Relaxed structures from a DFT study of interstitial H in amorphous In-Ga-Zn oxide (In:Ga:Zn = 5:1:6)

They can include metastable forms and reference structures, such as a clean host or a free molecule. Learned potentials proposed many of the starting structures, and made any amorphous part.

A periodic cell (Ga6HIn30O90Zn36, charge +1), relaxed in r2SCAN:
163
Lattice="12.7773 0 0 0 12.7773 0 0 0 12.7773" pbc="T T T"
O 12.519 4.014 0.141
In 1.977 4.617 0.063
Zn 5.161 8.639 0.112
O 7.631 0.172 0.288
Zn 4.221 12.027 0.338
In 1.06 8.517 0.638
Zn 9.036 11.589 0.629
In 8.37 5.165 0.657
O 4.34 4.1 0.837
O 7.755 7.08 0.779
O 9.229 9.722 0.797
Zn 5.082 2.327 1.103
O 10.218 1.776 1.378
O 10.469 5.568 1.371
O 2.567 12.562 1.393
Zn 11.693 0.059 1.486
O 12.577 10.937 1.642
O 6.843 2.294 1.735
In 11.359 3.414 1.832
In 11.043 9.492 1.789
In 1.983 1.87 1.876
O 5.549 8.782 2.003
O 5.386 11.964 2.014
Zn 6.871 0.404 2.109
O 2.036 4.191 2.153
O 12.733 1.673 2.29
O 10.049 12.054 2.279
In 6.426 6.91 2.428
Ga 3.812 4.736 2.524
O 1.927 8.944 2.46
O 7.476 5.005 2.581
O 4.42 6.419 2.644
O 12.285 7.689 2.682
O 3.892 1.858 2.784
Zn 3.748 8.336 2.801
Ga 11.172 6.267 2.97
Zn 1.117 10.783 3.03
Zn 5.95 10.355 3.075
Zn 9.714 1.144 3.246
Zn 7.443 3.147 3.277
In 3.693 12.373 3.307
O 11.999 4.643 3.395
O 7.981 0.264 3.748
O 10.227 9.513 3.736
O 9.348 3.124 3.809
O 4.092 10.35 3.846
Zn 9.046 11.243 3.787
Zn 1.088 4.317 3.865
O 1.56 12.484 4.089
Zn 0.04 1.143 4.195
O 3.911 4.214 4.296
Zn 8.405 5.388 4.309
O 9.921 6.601 4.26
O 7.237 7.105 4.348
Zn 8.72 8.394 4.285
O 7.447 10.118 4.267
In 0.949 7.89 4.355
Ga 4.482 2.433 4.585
O 1.344 2.54 4.592
O 3.147 7.727 4.676
O 4.927 0.516 4.796
O 0.612 10.01 4.79
O 11.015 1.059 4.917
O 6.341 2.776 4.95
H 11.624 4.644 4.984
O 1.36 5.815 5.082
In 7.006 0.766 5.49
In 11.346 9.809 5.514
In 3.472 5.833 5.668
In 3.719 9.454 5.685
In 9.918 2.998 5.805
O 9.563 11.16 5.813
O 12.136 7.905 5.88
O 11.395 4.684 5.957
Zn 10.684 6.664 6.083
In 1.216 11.691 6.082
O 8.412 4.631 6.195
Ga 1.966 2.341 6.284
O 3.786 2.311 6.375
O 5.514 5.659 6.405
In 6.806 7.241 6.415
O 8.619 8.378 6.394
In 7.615 10.329 6.423
Zn 6.572 3.944 6.502
O 3.152 11.237 6.494
Zn 4.361 12.691 6.542
O 8.521 1.512 6.736
Zn 0.427 5.316 6.704
O 5.527 8.898 6.741
In 10.439 0.021 6.755
O 6.418 12.009 6.841
O 12.08 11.296 6.942
O 1.286 0.819 7.147
O 1.05 3.549 7.333
O 2.584 8.308 7.256
O 10.813 2.112 7.551
O 3.209 5.141 7.66
Zn 8.796 5.291 8.029
O 10.253 6.624 7.984
Zn 4.476 2.356 8.323
O 4.367 0.391 8.441
O 5.979 3.588 8.438
Zn 4.984 5.303 8.365
In 12.591 2.328 8.451
O 0.711 6.145 8.459
O 7.478 6.733 8.535
In 4.293 8.5 8.49
O 8.034 10.077 8.491
Ga 1.334 7.925 8.568
In 8.989 8.218 8.627
Zn 12.595 10.477 8.722
Zn 5.764 11.822 8.697
O 9.836 12.668 8.838
In 9.05 1.804 8.907
O 1.632 11.002 8.943
In 2.258 0.22 9.078
In 2.01 4.396 9.213
Zn 11.745 6.553 9.249
O 12.453 8.51 9.206
O 8.891 3.854 9.265
O 4.658 10.312 9.375
O 2.918 2.375 9.542
O 4.864 6.817 9.533
O 0.31 0.886 9.828
O 0.151 3.708 10.012
O 2.55 8.32 9.953
In 9.02 11.05 10.037
O 11.287 10.76 10.1
Zn 7.095 3.721 10.2
Zn 6.614 6.88 10.406
O 6.855 11.847 10.392
O 7.58 1.818 10.636
O 9.431 8.868 10.61
Zn 10.289 4.085 10.709
In 2.81 10.383 10.656
In 11.426 12.721 10.678
O 10.669 2.069 10.794
O 10.889 5.899 10.815
Zn 3.277 6.883 10.947
Zn 5.937 10.185 10.866
O 2.946 4.974 11.013
Zn 11.421 9.06 11.008
O 2.686 12.504 11.182
Zn 3.32 1.617 11.341
O 6.687 5.159 11.392
O 6.662 8.537 11.434
Ga 6.602 0.499 11.545
In 0.091 2.335 11.617
O 9.628 12.32 11.663
O 1.383 10.079 12.135
O 4.449 10.353 12.177
O 4.986 1.065 12.278
O 9.153 3.753 12.29
Zn 5.05 5.346 12.341
In 9.127 1.673 12.374
Zn 8.399 8.503 12.366
O 12.521 0.378 12.481
O 2.038 2.453 12.58
In 11.842 6.126 12.606
O 4.201 7.032 12.592
O 1.113 6.533 12.769
O 11.759 8.332 12.764
Zn 1.255 11.899 12.775

A periodic cell (Ga6HIn30O90Zn36, charge +1), relaxed in HSE06:
163
Lattice="12.7773 0 0 0 12.7773 0 0 0 12.7773" pbc="T T T"
O 1.114 6.529 0.04
O 12.539 4.014 0.127
In 1.975 4.616 0.058
Zn 5.166 8.637 0.112
O 7.659 0.204 0.287
Zn 4.258 12.018 0.358
In 1.075 8.525 0.617
Zn 9.071 11.599 0.621
In 8.437 5.157 0.743
O 4.334 4.092 0.836
O 7.762 7.048 0.788
O 9.26 9.725 0.792
Zn 5.085 2.322 1.096
O 10.218 1.848 1.383
O 10.506 5.56 1.368
O 2.589 12.565 1.389
Zn 11.722 0.026 1.488
O 12.555 10.906 1.664
O 6.818 2.29 1.775
In 11.447 3.397 1.823
In 11.054 9.45 1.793
In 2 1.859 1.856
O 5.548 8.763 2.011
O 5.401 11.963 2.033
Zn 6.89 0.404 2.119
O 2.036 4.181 2.142
O 12.761 1.653 2.282
O 10.043 12.112 2.275
In 6.434 6.904 2.436
O 1.919 8.91 2.449
Ga 3.808 4.723 2.52
O 7.494 5.007 2.614
O 4.441 6.395 2.631
O 12.268 7.673 2.701
O 3.878 1.853 2.793
Zn 3.741 8.299 2.794
Ga 11.175 6.244 2.987
Zn 1.124 10.758 3.023
Zn 5.939 10.337 3.089
Zn 9.715 1.174 3.249
Zn 7.429 3.145 3.306
In 3.701 12.372 3.309
O 12 4.622 3.4
O 10.234 9.527 3.731
O 7.984 0.27 3.771
O 4.076 10.349 3.842
Zn 9.064 11.261 3.784
O 9.318 3.111 3.864
Zn 1.1 4.31 3.867
O 1.567 12.465 4.084
Zn 0.049 1.14 4.196
O 3.899 4.213 4.292
Zn 8.402 5.402 4.346
O 9.921 6.601 4.261
Zn 8.72 8.41 4.299
O 7.458 10.135 4.272
O 7.232 7.118 4.351
In 0.938 7.878 4.354
Ga 4.465 2.427 4.592
O 1.334 2.539 4.608
O 3.13 7.707 4.675
O 4.917 0.512 4.804
O 0.623 9.993 4.787
O 11.029 1.055 4.933
O 6.317 2.768 4.972
H 11.619 4.632 5.004
O 1.355 5.811 5.084
In 6.999 0.775 5.494
In 11.364 9.816 5.495
In 3.463 5.818 5.667
In 3.696 9.435 5.664
In 9.902 2.995 5.83
O 9.592 11.165 5.813
O 12.121 7.916 5.86
O 11.388 4.684 5.968
Zn 10.688 6.665 6.089
In 1.222 11.684 6.066
O 8.405 4.627 6.213
Ga 1.952 2.327 6.293
O 3.766 2.315 6.367
O 5.5 5.681 6.394
In 6.771 7.273 6.407
O 8.58 8.395 6.396
In 7.652 10.362 6.412
Zn 6.555 3.959 6.506
O 3.138 11.206 6.48
Zn 4.362 12.646 6.537
O 8.513 1.505 6.747
Zn 0.438 5.3 6.712
O 5.478 8.893 6.731
In 10.46 0.022 6.753
O 6.43 12.01 6.835
O 12.095 11.29 6.926
O 1.29 0.797 7.14
O 1.036 3.527 7.343
O 2.554 8.319 7.259
O 10.809 2.114 7.554
O 3.19 5.127 7.65
Zn 8.777 5.31 8.039
O 10.231 6.651 7.989
Zn 4.464 2.346 8.302
O 4.354 0.379 8.424
O 5.958 3.592 8.425
Zn 4.967 5.31 8.353
In 12.573 2.331 8.461
O 0.701 6.143 8.464
O 7.463 6.76 8.517
In 4.256 8.526 8.472
O 8.07 10.108 8.471
Ga 1.327 7.917 8.579
In 8.962 8.233 8.619
Zn 12.606 10.486 8.725
Zn 5.764 11.826 8.701
O 9.854 12.688 8.832
In 9.031 1.799 8.886
O 1.642 11.013 8.961
In 2.249 0.224 9.071
In 2.004 4.383 9.208
Zn 11.729 6.566 9.244
O 12.454 8.515 9.209
O 8.896 3.843 9.25
O 4.662 10.307 9.378
O 2.92 2.366 9.539
O 4.84 6.847 9.491
O 0.295 0.885 9.817
O 0.165 3.689 10.007
O 2.54 8.33 9.956
In 9.044 11.063 10.021
O 11.298 10.783 10.105
Zn 7.096 3.712 10.196
Zn 6.58 6.893 10.389
O 6.865 11.844 10.394
O 7.598 1.806 10.612
O 9.425 8.885 10.589
Zn 10.246 4.096 10.727
In 2.821 10.387 10.653
In 11.423 12.736 10.687
O 10.69 2.085 10.848
O 10.917 5.887 10.83
Zn 3.296 6.882 10.924
Zn 5.94 10.185 10.866
O 2.895 4.987 11.003
Zn 11.406 9.068 11
O 2.682 12.509 11.163
Zn 3.33 1.609 11.337
O 6.613 5.164 11.314
O 6.67 8.539 11.441
Ga 6.633 0.5 11.541
In 0.097 2.335 11.608
O 9.626 12.327 11.646
O 1.421 10.09 12.151
O 4.457 10.358 12.174
O 5.009 1.055 12.266
O 9.044 3.768 12.261
In 9.145 1.694 12.384
Zn 5.051 5.345 12.352
Zn 8.397 8.501 12.381
O 12.53 0.378 12.477
O 2.038 2.451 12.575
In 11.865 6.134 12.605
O 4.203 7.035 12.576
Zn 1.301 11.934 12.727
O 11.78 8.331 12.758

A periodic cell (Ga6HIn30O90Zn36, charge +1), relaxed in r2SCAN:
163
Lattice="12.7773 0 0 0 12.7773 0 0 0 12.7773" pbc="T T T"
O 12.429 4.023 0.148
O 1.053 6.518 0.087
O 11.842 8.389 0.137
Zn 5.139 8.777 0.105
O 7.6 0.013 0.295
Zn 4.304 12.049 0.398
In 1.151 8.541 0.475
O 4.251 4.057 0.641
O 9.589 9.719 0.602
In 8.313 5.202 0.735
Zn 9.112 11.569 0.674
O 7.876 7.175 0.938
Zn 5.154 2.385 1.021
O 2.61 12.626 1.288
Zn 11.787 0.015 1.422
O 10.291 1.495 1.368
O 10.441 5.585 1.533
O 6.958 2.329 1.55
O 12.64 10.925 1.705
In 2.015 1.916 1.754
In 11.159 3.375 1.788
O 5.562 8.805 2.01
Zn 6.864 0.442 2.082
O 2.044 4.182 2.108
O 4.604 6.284 2.096
In 11.1 9.544 2.108
O 5.402 11.969 2.067
O 0.002 1.657 2.203
Ga 3.854 4.638 2.403
O 1.999 8.78 2.356
O 10.077 11.788 2.393
In 6.533 6.995 2.546
Zn 3.799 8.094 2.567
O 3.956 1.903 2.696
O 7.457 5.012 2.672
O 12.239 7.606 2.781
Zn 1.241 10.586 3.003
Zn 9.745 1.002 3.248
Zn 7.478 3.079 3.223
Ga 11.176 6.156 3.177
Zn 5.924 10.359 3.164
In 3.689 12.464 3.271
O 11.89 4.446 3.514
O 9.446 3.04 3.602
O 7.927 0.324 3.693
Zn 1.002 4.164 3.794
O 4.062 10.449 3.885
Zn 9.016 11.26 3.981
O 1.555 12.35 3.956
Zn 0.115 1.087 4.07
O 4.195 4.255 4.138
In 1.166 7.576 4.141
O 10.419 9.549 4.215
O 7.484 10.032 4.288
Zn 8.299 5.378 4.42
O 1.45 2.431 4.528
O 9.916 6.499 4.466
O 7.261 7.128 4.472
O 3.399 7.501 4.45
Zn 8.858 8.36 4.532
Ga 4.592 2.458 4.585
O 11.102 1.085 4.85
O 0.918 9.702 4.823
O 4.763 0.546 4.885
O 6.455 2.661 4.851
O 1.613 5.578 4.968
In 10.348 3.231 5.452
In 3.681 9.294 5.533
In 7.056 0.611 5.589
O 12.396 7.227 5.646
In 3.653 5.64 5.667
In 11.852 9.252 5.813
In 1.215 11.645 5.895
O 8.849 11.866 5.924
Ga 2.049 2.33 6.243
O 8.562 4.55 6.206
Zn 10.747 6.332 6.26
O 3.848 2.665 6.356
O 5.685 5.43 6.496
O 8.606 8.382 6.539
In 7.45 10.257 6.497
Zn 4.216 12.471 6.515
Zn 6.795 3.614 6.641
O 11.494 4.481 6.646
Zn 0.501 5.379 6.553
In 6.836 7.13 6.554
O 3.024 10.954 6.647
In 10.512 -0.001 6.698
O 5.539 8.81 6.684
O 12.034 11.306 6.731
O 6.144 11.853 6.804
O 1.522 0.688 6.929
O 2.728 8.081 7.033
O 7.46 1.812 7.261
O 10.421 2.052 7.339
O 1.105 3.473 7.336
O 3.204 5.292 7.685
O 12.562 8.869 7.841
H 2.262 10.891 8.037
Zn 8.841 5.222 8.084
O 10.313 6.591 8.15
In 12.122 2.81 8.232
Ga 1.304 7.907 8.204
O 4.208 0.426 8.349
Zn 4.52 2.359 8.285
Zn 4.971 5.287 8.428
O 0.663 6.183 8.434
In 4.275 8.48 8.404
O 7.955 10.024 8.556
O 7.532 6.697 8.653
In 9.045 8.197 8.724
Zn 12.54 10.561 8.668
Zn 5.644 11.945 8.696
O 5.875 3.639 8.781
O 1.671 11.128 8.824
O 9.796 12.721 8.839
In 8.762 1.823 8.867
In 2.076 0.519 9.005
In 1.966 4.399 9.124
O 4.635 10.296 9.325
O 8.814 3.872 9.434
Zn 11.78 5.957 9.379
O 0.069 1.177 9.498
O 2.91 2.467 9.549
O 4.87 6.878 9.554
O 2.388 8.422 9.709
O 12.662 3.97 9.885
In 8.93 11.123 9.999
O 11.431 10.761 10.173
O 6.795 11.913 10.319
Zn 6.976 3.795 10.402
In 11.356 0.047 10.542
Zn 6.596 6.868 10.475
In 2.893 10.465 10.609
O 9.364 9.008 10.667
Zn 6.002 10.154 10.742
O 7.561 1.865 10.814
Zn 3.155 6.962 10.766
O 10.609 2.116 10.893
Zn 10.126 4.108 10.912
O 2.703 5.113 10.914
O 10.762 5.934 10.99
O 2.553 12.591 10.996
Zn 3.314 1.652 11.319
In 12.732 2.445 11.503
O 6.659 8.554 11.504
Ga 6.576 0.473 11.578
Zn 11.029 9.489 11.61
O 9.631 12.278 11.646
O 6.704 5.262 11.695
O 1.497 10.167 12.09
O 4.537 10.49 12.099
O 12.525 0.391 12.323
O 4.95 1.044 12.263
In 9.073 1.623 12.446
O 1.929 2.486 12.444
O 3.993 7.319 12.437
Zn 8.379 8.533 12.443
Zn 1.316 12.035 12.622
O 9.316 3.699 12.664
Zn 5.003 5.7 12.669
In 1.913 4.627 12.774
In 11.769 6.2 12.77

A periodic cell (Ga6HIn30O90Zn36, charge +1), relaxed in HSE06:
163
Lattice="12.7773 0 0 0 12.7773 0 0 0 12.7773" pbc="T T T"
In 1.814 4.705 0.021
O 11.645 8.401 0.046
O 12.43 4.046 0.094
O 0.973 6.622 0.148
Zn 5.166 8.708 0.112
O 7.663 0.072 0.281
Zn 4.306 12.022 0.392
In 0.9 8.687 0.644
O 4.298 4.011 0.681
In 8.315 5.164 0.745
Zn 9.121 11.533 0.694
O 7.771 7.088 0.855
Zn 5.157 2.332 1.048
O 9.243 9.67 1.029
O 2.609 12.62 1.28
Zn 11.698 0.135 1.382
O 10.253 1.656 1.408
O 10.434 5.57 1.48
O 6.943 2.307 1.616
In 2.022 1.909 1.721
O 12.733 10.563 1.665
In 11.272 3.424 1.775
O 5.545 8.77 2.025
Zn 6.892 0.419 2.088
O 2.046 4.174 2.077
O 5.416 11.962 2.053
O 0.015 1.674 2.195
O 4.592 6.256 2.191
In 10.998 9.547 2.156
O 10.245 11.88 2.348
Ga 3.857 4.611 2.406
O 1.996 8.691 2.418
In 6.523 6.963 2.527
Zn 3.789 8.033 2.589
O 3.919 1.868 2.706
O 7.476 5.002 2.674
O 12.181 7.662 2.748
Ga 11.163 6.184 3.124
Zn 1.254 10.539 3.069
Zn 5.921 10.33 3.151
Zn 9.757 1.107 3.296
Zn 7.459 3.093 3.264
In 3.697 12.45 3.255
O 11.952 4.521 3.423
O 7.984 0.301 3.687
O 9.402 3.085 3.753
Zn 1.037 4.173 3.793
O 4.052 10.453 3.884
O 1.541 12.342 3.947
Zn 9.066 11.295 3.981
Zn 0.098 1.104 4.072
In 1.152 7.58 4.143
O 4.123 4.207 4.156
O 10.411 9.612 4.267
O 7.496 10.082 4.293
Zn 8.326 5.402 4.412
O 9.922 6.534 4.425
O 7.263 7.145 4.44
O 3.395 7.51 4.507
Zn 8.833 8.402 4.525
O 1.416 2.44 4.551
Ga 4.575 2.427 4.593
O 4.795 0.518 4.852
O 11.098 1.087 4.88
O 6.426 2.65 4.88
O 0.941 9.702 4.878
O 1.601 5.601 4.968
In 3.683 9.307 5.541
In 7.084 0.609 5.571
In 10.243 3.221 5.599
O 12.384 7.259 5.62
In 3.644 5.657 5.652
In 11.87 9.27 5.819
In 1.242 11.668 5.892
O 8.87 11.882 5.935
O 8.536 4.604 6.232
Zn 10.744 6.345 6.226
Ga 2.023 2.32 6.252
O 3.825 2.567 6.353
O 5.659 5.494 6.456
In 6.817 7.169 6.515
O 8.566 8.403 6.531
In 7.464 10.287 6.487
Zn 4.256 12.494 6.513
O 11.47 4.502 6.649
Zn 0.493 5.362 6.55
O 3.046 10.986 6.626
Zn 6.804 3.61 6.654
O 5.536 8.846 6.694
O 12.058 11.324 6.707
In 10.526 12.768 6.704
O 6.181 11.889 6.826
O 1.483 0.693 6.963
O 2.75 8.106 7.064
O 7.622 1.821 7.172
O 1.099 3.473 7.343
O 10.492 2.019 7.391
O 3.212 5.214 7.662
O 12.583 8.875 7.838
H 2.332 10.916 8.023
Zn 8.831 5.273 8.101
O 10.295 6.655 8.123
Ga 1.322 7.915 8.21
Zn 4.489 2.37 8.274
In 12.18 2.76 8.261
O 4.219 0.424 8.362
Zn 4.991 5.3 8.38
O 0.68 6.189 8.418
In 4.289 8.488 8.414
O 7.999 10.059 8.536
O 7.516 6.729 8.64
Zn 12.617 10.604 8.586
O 5.914 3.625 8.669
In 9.006 8.222 8.722
Zn 5.632 11.918 8.712
O 1.737 11.132 8.808
In 8.786 1.799 8.854
O 9.809 12.717 8.872
In 2.111 0.509 9.02
In 1.969 4.409 9.132
Zn 11.77 5.979 9.307
O 8.857 3.844 9.377
O 4.622 10.288 9.351
O 4.853 6.868 9.525
O 0.102 1.154 9.553
O 2.915 2.47 9.56
O 2.392 8.417 9.723
O 12.676 3.944 9.877
In 8.91 11.136 10.013
O 11.517 10.794 10.087
Zn 7.016 3.771 10.324
O 6.794 11.895 10.348
Zn 6.566 6.88 10.483
In 11.364 0.032 10.567
In 2.865 10.428 10.634
O 9.381 9.055 10.679
O 7.589 1.835 10.765
Zn 3.152 6.975 10.802
Zn 5.961 10.16 10.79
O 10.644 2.083 10.948
Zn 10.14 4.099 10.87
O 2.614 5.137 10.948
O 10.783 5.922 10.928
O 2.562 12.575 11.004
Zn 3.306 1.647 11.341
Zn 11.189 9.423 11.345
In 12.761 2.434 11.489
O 6.695 8.573 11.492
Ga 6.6 0.483 11.576
O 6.688 5.213 11.58
O 9.683 12.184 11.679
O 1.435 10.136 12.068
O 4.49 10.43 12.126
O 4.969 1.022 12.257
O 12.519 0.371 12.365
In 9.088 1.648 12.45
O 1.922 2.517 12.445
O 4.114 7.205 12.412
O 9.207 3.715 12.536
Zn 8.39 8.551 12.5
Zn 5.029 5.557 12.574
Zn 1.321 12.005 12.616
In 11.726 6.24 12.711

A periodic cell (Ga6HIn30O90Zn36, charge -1), relaxed in r2SCAN:
163
Lattice="12.7773 0 0 0 12.7773 0 0 0 12.7773" pbc="T T T"
In 1.853 4.71 0.043
O 12.474 4.025 0.148
O 0.97 6.623 0.098
Zn 5.093 8.71 0.07
O 11.576 8.434 0.175
O 7.657 0.123 0.296
Zn 4.276 12.029 0.366
In 0.897 8.686 0.614
O 4.299 4.055 0.727
Zn 9.064 11.525 0.686
In 8.383 5.086 0.801
O 7.812 7.017 0.791
Zn 5.147 2.368 1.074
O 9.092 9.672 1.084
O 2.61 12.607 1.339
O 10.249 1.729 1.467
O 10.449 5.484 1.53
Zn 11.783 12.752 1.47
O 6.93 2.355 1.655
O 12.697 10.733 1.727
In 2.049 1.915 1.806
In 11.443 3.362 1.878
O 5.607 8.805 1.936
O 5.426 11.983 2.016
Zn 6.878 0.457 2.091
O 2.05 4.204 2.127
In 10.968 9.554 2.065
O 4.546 6.354 2.231
O 0.038 1.584 2.258
O 10.195 11.872 2.311
Ga 3.864 4.699 2.446
In 6.517 6.967 2.446
O 1.976 8.774 2.387
Zn 3.806 8.194 2.576
O 3.955 1.863 2.741
O 7.444 4.991 2.679
O 12.241 7.624 2.741
Zn 6.004 10.354 3.061
Ga 11.206 6.169 3.166
Zn 1.208 10.567 3.152
Zn 9.8 1.181 3.342
Zn 7.441 3.091 3.32
In 3.705 12.385 3.3
O 12.034 4.538 3.479
O 8.012 0.373 3.657
O 4.106 10.336 3.736
O 9.335 3.137 3.93
Zn 1.104 4.172 3.882
Zn 9.105 11.338 3.946
In 1.163 7.568 4.144
O 1.6 12.273 4.133
Zn 0.156 0.971 4.169
O 4.09 4.236 4.197
O 10.425 9.612 4.2
O 7.514 10.144 4.263
Zn 8.356 5.418 4.353
O 9.918 6.56 4.405
O 7.277 7.198 4.368
O 3.369 7.503 4.444
O 1.462 2.396 4.523
Zn 8.831 8.452 4.461
Ga 4.549 2.43 4.588
O 4.893 0.5 4.825
O 11.117 0.973 4.846
O 6.39 2.708 4.942
O 1 9.642 4.928
O 1.579 5.603 5.075
In 3.76 9.277 5.477
In 7.162 0.679 5.551
O 12.329 7.212 5.601
In 3.604 5.716 5.734
In 11.863 9.257 5.792
In 9.919 3.182 5.896
O 8.902 11.887 5.898
Zn 10.669 6.36 6.243
In 1.369 11.524 6.192
Ga 1.989 2.311 6.266
O 3.807 2.489 6.347
O 8.417 4.87 6.286
O 5.617 5.564 6.466
In 6.904 7.145 6.465
O 8.609 8.455 6.491
In 7.468 10.335 6.478
O 3.306 10.974 6.528
Zn 4.351 12.57 6.535
Zn 6.766 3.728 6.649
Zn 0.353 5.36 6.593
O 5.629 8.879 6.647
O 12.061 11.255 6.713
In 10.592 12.728 6.695
O 11.308 4.514 6.758
O 8.094 2.048 6.9
O 6.308 12.046 6.912
O 1.446 0.707 6.991
O 2.857 7.961 7.007
O 1.076 3.518 7.317
O 10.66 1.93 7.479
O 3.294 5.079 7.737
O 12.678 8.871 7.758
Zn 8.912 5.35 8.191
O 10.313 6.784 8.154
Ga 1.389 7.894 8.153
Zn 4.443 2.432 8.276
O 4.255 0.462 8.392
In 12.23 2.815 8.376
Zn 5.064 5.322 8.43
O 0.688 6.189 8.435
In 4.347 8.566 8.364
O 5.989 3.591 8.567
O 7.513 6.75 8.636
O 7.964 10.105 8.556
In 8.962 8.287 8.713
Zn 12.6 10.534 8.676
O 1.6 11.195 8.802
Zn 5.66 11.958 8.764
In 8.874 1.777 8.856
O 9.795 12.675 8.874
In 2.11 0.449 9.032
In 1.978 4.439 9.189
O 8.914 3.837 9.332
O 4.648 10.34 9.344
Zn 11.805 6.585 9.463
O 4.854 6.922 9.5
O 0.131 1.14 9.627
O 2.913 2.468 9.576
O 2.437 8.439 9.654
O 0.056 3.901 10.026
O 11.332 10.725 10.063
In 8.97 11.097 10.076
Zn 7.096 3.746 10.313
H 12.326 7.998 10.299
O 6.814 11.878 10.404
Zn 6.569 6.91 10.464
In 2.766 10.472 10.504
In 11.416 12.751 10.579
O 7.584 1.807 10.669
O 9.344 8.992 10.73
Zn 10.216 4.073 10.838
Zn 3.151 7.025 10.76
Zn 5.927 10.177 10.825
O 10.674 2.087 10.931
O 2.794 5.131 11.003
O 10.762 5.876 10.968
Zn 11.306 9.042 11.101
O 2.598 12.595 11.076
Zn 3.328 1.667 11.34
O 6.554 5.198 11.422
O 6.654 8.573 11.498
Ga 6.604 0.509 11.577
In 0.044 2.379 11.552
O 9.695 12.259 11.725
O 1.381 10.148 12.032
O 4.409 10.43 12.104
O 4.981 1.063 12.278
O 8.995 3.69 12.332
O 12.527 0.347 12.414
Zn 4.904 5.496 12.374
O 4.047 7.201 12.418
In 9.151 1.624 12.452
O 1.983 2.51 12.514
Zn 8.377 8.531 12.488
In 11.714 6.226 12.747
Zn 1.35 11.992 12.658

A periodic cell (Ga6HIn30O90Zn36, charge -1), relaxed in HSE06:
163
Lattice="12.7773 0 0 0 12.7773 0 0 0 12.7773" pbc="T T T"
In 1.845 4.705 0.042
O 12.495 4.018 0.127
O 0.972 6.617 0.118
Zn 5.093 8.679 0.069
O 11.595 8.434 0.174
O 7.685 0.163 0.294
Zn 4.299 12.024 0.364
In 0.902 8.674 0.624
O 4.312 4.051 0.743
Zn 9.075 11.52 0.671
O 7.791 6.965 0.773
In 8.46 5.073 0.87
Zn 5.157 2.361 1.072
O 9.113 9.659 1.066
O 2.635 12.603 1.341
O 10.247 1.793 1.489
O 10.488 5.499 1.509
Zn 11.806 12.718 1.483
O 6.911 2.348 1.711
O 12.684 10.733 1.75
In 2.071 1.9 1.787
In 11.522 3.352 1.859
O 5.602 8.775 1.942
O 5.446 11.973 2.017
Zn 6.899 0.451 2.106
O 2.054 4.191 2.112
In 10.969 9.556 2.068
O 0.067 1.578 2.235
O 4.547 6.337 2.3
O 10.19 11.877 2.285
In 6.514 6.94 2.436
O 1.973 8.764 2.388
Ga 3.86 4.683 2.453
Zn 3.804 8.176 2.609
O 3.945 1.855 2.745
O 7.479 4.988 2.704
O 12.241 7.632 2.747
Zn 6.001 10.329 3.061
Zn 1.229 10.562 3.141
Ga 11.216 6.172 3.159
In 3.731 12.377 3.294
Zn 9.812 1.214 3.363
Zn 7.448 3.09 3.359
O 12.05 4.545 3.443
O 8.028 0.382 3.679
O 4.11 10.334 3.75
Zn 1.117 4.176 3.881
O 9.325 3.118 4.004
Zn 9.123 11.357 3.953
Zn 0.174 0.968 4.146
O 1.629 12.277 4.114
O 4.054 4.215 4.208
In 1.146 7.584 4.156
O 10.435 9.625 4.2
O 7.522 10.162 4.266
Zn 8.349 5.458 4.383
O 9.92 6.578 4.382
O 7.263 7.213 4.355
O 1.439 2.402 4.54
O 3.332 7.522 4.478
Zn 8.823 8.474 4.462
Ga 4.538 2.413 4.591
O 4.906 0.492 4.809
O 11.15 0.871 4.808
O 0.998 9.663 4.925
O 6.37 2.704 4.97
O 1.556 5.615 5.078
In 3.734 9.297 5.492
In 7.178 0.691 5.559
O 12.322 7.26 5.593
In 3.577 5.717 5.723
In 11.877 9.289 5.791
O 8.912 11.899 5.913
In 9.875 3.238 5.955
Zn 10.673 6.403 6.231
In 1.36 11.557 6.15
Ga 1.969 2.301 6.271
O 3.784 2.43 6.34
O 8.376 4.885 6.302
In 6.858 7.188 6.447
O 5.577 5.616 6.451
O 8.566 8.468 6.483
In 7.473 10.359 6.467
O 3.276 11.005 6.511
Zn 4.36 12.579 6.529
Zn 6.739 3.742 6.649
Zn 0.338 5.342 6.605
O 11.277 4.571 6.71
O 5.598 8.909 6.652
O 12.078 11.271 6.714
In 10.607 12.737 6.673
O 8.112 2.047 6.908
O 6.318 12.062 6.907
O 1.415 0.707 7.018
O 2.833 8.001 7.028
O 1.045 3.501 7.316
O 10.689 1.94 7.452
O 3.268 5.041 7.713
O 12.663 8.88 7.762
O 10.284 6.819 8.149
Zn 8.89 5.38 8.197
Ga 1.371 7.908 8.171
Zn 4.421 2.424 8.266
O 4.26 0.451 8.398
In 12.285 2.695 8.398
Zn 5.034 5.329 8.408
O 0.683 6.194 8.436
In 4.32 8.582 8.366
O 5.963 3.592 8.529
O 8 10.14 8.53
O 7.491 6.784 8.614
In 8.932 8.306 8.7
Zn 12.615 10.545 8.675
In 8.889 1.777 8.846
Zn 5.663 11.944 8.765
O 1.618 11.18 8.855
O 9.823 12.701 8.876
In 2.136 0.413 9.04
In 1.961 4.431 9.181
O 8.927 3.833 9.309
Zn 11.781 6.601 9.44
O 4.648 10.331 9.358
O 4.822 6.934 9.469
O 2.898 2.451 9.568
O 0.147 1.082 9.659
O 2.422 8.436 9.674
O 0.071 3.836 10.007
O 11.338 10.738 10.065
In 8.993 11.111 10.054
Zn 7.092 3.726 10.272
H 12.329 8.004 10.298
Zn 6.536 6.918 10.436
O 6.824 11.873 10.411
In 2.771 10.453 10.529
O 7.601 1.799 10.637
In 11.415 12.741 10.614
O 9.332 9.002 10.708
Zn 10.192 4.068 10.846
Zn 3.151 7.016 10.765
Zn 5.926 10.184 10.842
O 10.696 2.087 10.978
O 2.755 5.121 10.997
O 10.791 5.856 10.967
Zn 11.289 9.05 11.1
O 2.627 12.584 11.086
Zn 3.338 1.658 11.334
O 6.476 5.182 11.305
O 6.651 8.566 11.493
Ga 6.637 0.516 11.568
In 0.062 2.362 11.556
O 9.686 12.257 11.712
O 1.412 10.137 12.072
O 4.414 10.412 12.115
O 5.01 1.064 12.266
O 8.928 3.698 12.32
Zn 4.894 5.447 12.329
O 12.537 0.337 12.424
O 4.056 7.162 12.423
In 9.171 1.644 12.472
O 1.994 2.503 12.514
Zn 8.365 8.511 12.49
In 11.732 6.242 12.726
Zn 1.374 11.994 12.651
